Relaxed surfaces of Sc3TaN4 (Cmmm)

Miller indices refer to the conventional cell with roughly a = 6.4 Å, b = 8.9 Å, c = 3.2 Å. A slab's termination, or an adsorbate's site, needn't be the most stable one. Unless it was free, the lattice is the bulk crystal's, which may come from another functional.

A (201) slab (20 N, 15 Sc and 5 Ta atoms), relaxed in r2SCAN+rVV10:
40
Lattice="6.2786 0 0 0.0097 6.2786 0 0 0 23.8514" pbc="T T F"
N 3.167 3.162 7.45
Sc 4.713 1.545 7.5
N 6.209 3.192 7.476
Sc 1.552 4.71 7.5
N 3.202 6.204 7.476
N 6.224 6.215 7.469
Sc 1.586 1.584 7.553
Ta 4.685 4.678 7.676
Sc 0.014 0.014 9.721
Sc 3.123 0.019 9.722
N 1.581 1.579 9.72
N 4.676 1.607 9.675
Sc 0.024 3.123 9.722
Ta 3.14 3.135 9.68
N 1.614 4.673 9.675
N 4.713 4.706 9.684
N 0.041 0.041 11.945
N 3.121 0.04 11.926
Ta 1.583 1.58 11.926
Sc 4.722 1.58 11.926
N 0.044 3.121 11.926
N 3.124 3.119 11.906
Sc 1.587 4.719 11.926
Sc 4.727 4.719 11.926
Sc 3.141 0.037 14.129
N 1.584 1.581 14.131
Sc 0.042 3.141 14.129
Sc 3.151 3.147 14.13
Ta 0.026 0.026 14.171
N 4.768 1.554 14.177
N 4.74 4.733 14.167
N 1.561 4.766 14.177
Ta 4.768 4.761 16.176
Sc 1.579 1.576 16.298
Sc 4.731 1.616 16.351
N 3.229 3.224 16.383
N 6.252 3.235 16.376
Sc 1.623 4.729 16.351
N 3.245 6.247 16.376
N 6.286 6.277 16.402

A (010) slab (12 N, 9 Sc and 3 Ta atoms), relaxed in r2SCAN+rVV10 with the first 8 atoms held:
24
Lattice="3.1312 0 0 0 6.3045 0 0 0 26.0447" pbc="T T F"
Sc 1.566 1.576 11.94
N 0 3.152 11.886
Sc 1.566 4.728 11.94
N 0 0 11.995
Ta 0 0 14.158
N 1.566 1.53 14.158
Sc 0 3.152 14.158
N 1.566 4.775 14.158
N 0 0 7.494
Sc 1.566 1.557 7.541
Sc 1.566 4.747 7.541
N 0 3.152 7.575
Sc 0 0 9.733
N 1.566 1.62 9.696
Ta 0 3.152 9.718
N 1.566 4.684 9.696
N 0 0 16.36
Sc 1.566 1.539 16.36
N 0 3.152 16.436
Sc 1.566 4.765 16.36
Ta 0 3.152 18.421
Sc 0 0 18.55
N 1.566 1.665 18.649
N 1.566 4.639 18.649

A (311) slab (24 N, 18 Sc and 6 Ta atoms), relaxed in r2SCAN+rVV10 with the first 18 atoms held:
48
Lattice="6.2786 0 0 -1.5713 8.1464 0 0 0 25.1728" pbc="T T F"
Sc 0.016 4.212 10.874
Sc 3.155 4.212 10.874
N 1.55 2.665 11.313
N 4.751 2.688 11.34
Ta 0.021 1.191 11.73
Sc 3.16 1.191 11.73
N -0.001 7.841 12.121
N 3.199 7.865 12.148
Sc 1.594 6.317 12.586
Sc 4.733 6.317 12.586
N -0.012 4.77 13.025
N 3.189 4.794 13.052
Sc 1.599 3.297 13.442
Ta 4.738 3.297 13.442
N 0.008 1.8 13.833
N 3.209 1.824 13.86
Sc 1.604 0.277 14.299
Sc 4.743 0.277 14.299
Sc 4.69 7.784 7.52
N 3.175 6.462 7.926
N -0.033 6.513 7.963
Sc 4.713 5.009 8.374
Ta 1.569 5.253 8.462
N 0.103 3.699 8.742
N 3.091 3.653 8.737
Sc 4.701 2.102 9.225
Sc 1.591 2.177 9.151
N 0.024 0.586 9.509
N 3.084 0.61 9.642
Ta 0.042 7.313 9.953
Sc 3.148 7.276 10.006
N 1.576 5.749 10.398
N 4.766 5.749 10.431
N 1.617 6.908 14.769
N 4.72 6.863 14.787
Sc 0 5.346 15.189
Ta 3.256 5.303 15.181
N 4.713 3.863 15.55
N 1.649 3.925 15.698
Sc 0.023 2.332 15.986
Sc 3.191 2.346 16.016
N 1.667 0.796 16.437
N 4.717 0.816 16.466
Ta 1.601 7.546 16.637
Sc 4.759 7.419 16.887
N 3.057 6.096 17.175
N 0.231 6.169 17.279
Sc 1.621 4.79 17.701

A (311) slab (48 N, 36 Sc and 12 Ta atoms), relaxed in r2SCAN+rVV10:
96
Lattice="6.2786 0 0 3.136 16.2929 0 0 0 25.1728" pbc="T T F"
Sc 4.693 3.739 7.508
Sc 1.561 3.708 7.57
N 3.173 2.315 7.926
N 6.215 2.314 7.92
N 4.614 10.26 7.988
N 7.918 10.381 8.126
Sc 6.266 9.073 8.286
Sc 1.559 0.86 8.398
Ta 3.168 9.127 8.468
Ta 4.693 0.921 8.551
N 3.074 15.735 8.74
N 6.313 15.727 8.742
N 1.591 7.553 8.761
N 4.661 7.562 8.8
Sc 3.125 6.109 9.098
Sc 6.27 6.089 9.127
Sc 4.7 14.225 9.221
Sc 7.843 14.248 9.189
N 4.671 4.469 9.545
N 1.564 4.514 9.563
N 3.06 12.694 9.605
N 6.33 12.699 9.629
Ta 7.808 11.285 9.837
Sc 4.72 11.233 9.851
Sc 6.288 3.032 10.068
Ta 3.101 3.062 10.055
N 4.693 1.501 10.444
N 3.133 9.675 10.379
N 6.311 9.713 10.402
N 1.596 1.517 10.461
Sc 4.737 8.114 10.921
Sc 7.822 8.121 10.901
Sc 6.259 16.279 10.942
Sc 3.166 16.271 10.958
N 3.105 6.59 11.29
N 6.316 6.602 11.323
N 4.707 14.771 11.285
N 7.817 14.762 11.3
Ta 1.609 5.067 11.648
Sc 4.717 5.12 11.705
Sc 3.135 13.265 11.723
Ta 6.248 13.317 11.78
N 4.742 11.798 12.095
N 7.825 11.779 12.06
N 3.131 3.621 12.175
N 6.313 3.633 12.177
Sc 6.286 10.275 12.533
Sc 1.577 2.083 12.639
Sc 4.701 2.093 12.605
Sc 3.162 10.265 12.567
N 4.732 8.738 12.998
N 7.829 8.725 12.996
N 3.121 0.56 13.078
N 6.316 0.579 13.113
Ta 4.751 15.334 13.393
Sc 7.864 15.386 13.449
Sc 3.146 7.238 13.467
Ta 6.254 7.291 13.525
N 1.547 5.756 13.85
N 4.758 5.769 13.883
N 3.182 13.889 13.873
N 6.292 13.88 13.888
Sc 4.739 12.372 14.231
Sc 7.832 12.38 14.215
Sc 3.126 4.244 14.251
Sc 6.319 4.237 14.272
N 6.267 10.841 14.711
N 3.17 10.857 14.729
N 1.551 2.645 14.771
N 4.73 2.683 14.794
Ta 4.762 9.296 15.117
Sc 7.854 9.326 15.105
Sc 3.143 1.126 15.322
Ta 6.333 1.073 15.336
N 4.669 15.952 15.544
N 6.299 7.844 15.61
N 3.191 7.889 15.627
N 7.939 15.957 15.568
Sc 1.593 6.269 16.046
Sc 3.156 14.403 15.984
Sc 6.299 14.426 15.952
Sc 4.738 6.249 16.075
N 3.202 4.797 16.373
N 6.272 4.805 16.412
N 4.686 12.924 16.431
N 7.925 12.916 16.433
Ta 3.17 11.438 16.622
Ta 4.695 3.231 16.705
Sc 6.304 11.498 16.775
Sc 1.597 3.285 16.886
N 6.223 1.977 17.047
N 3.249 2.098 17.185
N 4.69 10.043 17.247
N 7.927 10.044 17.253
Sc 6.302 8.65 17.603
Sc 3.17 8.619 17.665

A (311) slab (24 N, 18 Sc and 6 Ta atoms), relaxed in r2SCAN+rVV10 with the first 20 atoms held:
48
Lattice="6.2786 0 0 -1.5713 8.1464 0 0 0 24.7343" pbc="T T F"
N 1.606 1.547 10.436
N 4.683 1.524 10.408
Sc 0 0 10.874
Sc 3.139 0 10.874
N 0.024 6.623 11.34
N 3.102 6.599 11.313
Ta 1.573 5.126 11.73
Sc 4.712 5.126 11.73
N 3.122 3.629 12.121
N 0.044 3.653 12.148
Sc 1.578 2.106 12.586
Sc 4.717 2.106 12.586
N 3.112 0.559 13.025
N 0.034 0.582 13.052
Ta 0.011 7.232 13.442
Sc 3.151 7.232 13.442
N 1.56 5.735 13.833
N 4.761 5.759 13.86
Sc 0.016 4.212 14.299
Sc 3.155 4.212 14.299
Sc 4.694 3.783 7.479
Sc 1.564 3.752 7.56
N -0.059 2.354 7.887
N 3.165 2.36 7.889
Sc 1.557 0.886 8.343
Ta 4.695 0.954 8.501
N 1.61 7.625 8.737
N 4.649 7.621 8.724
Sc 3.131 6.123 9.103
Sc -0.006 6.114 9.171
N 4.669 4.502 9.534
N 1.577 4.528 9.579
Sc 0.008 3.054 10.042
Ta 3.129 3.06 10.011
N 1.554 2.653 14.764
N 4.729 2.691 14.8
Ta 0.04 1.108 15.307
Sc 3.142 1.146 15.307
N -0.043 7.821 15.529
N 3.228 7.826 15.55
Sc 1.59 6.291 15.945
Sc 4.727 6.282 16.013
N 0.006 4.847 16.442
N 3.2 4.833 16.402
Ta 4.698 3.238 16.727
Sc 1.595 3.304 16.882
N -0.051 1.993 17.044
N 3.249 2.111 17.19
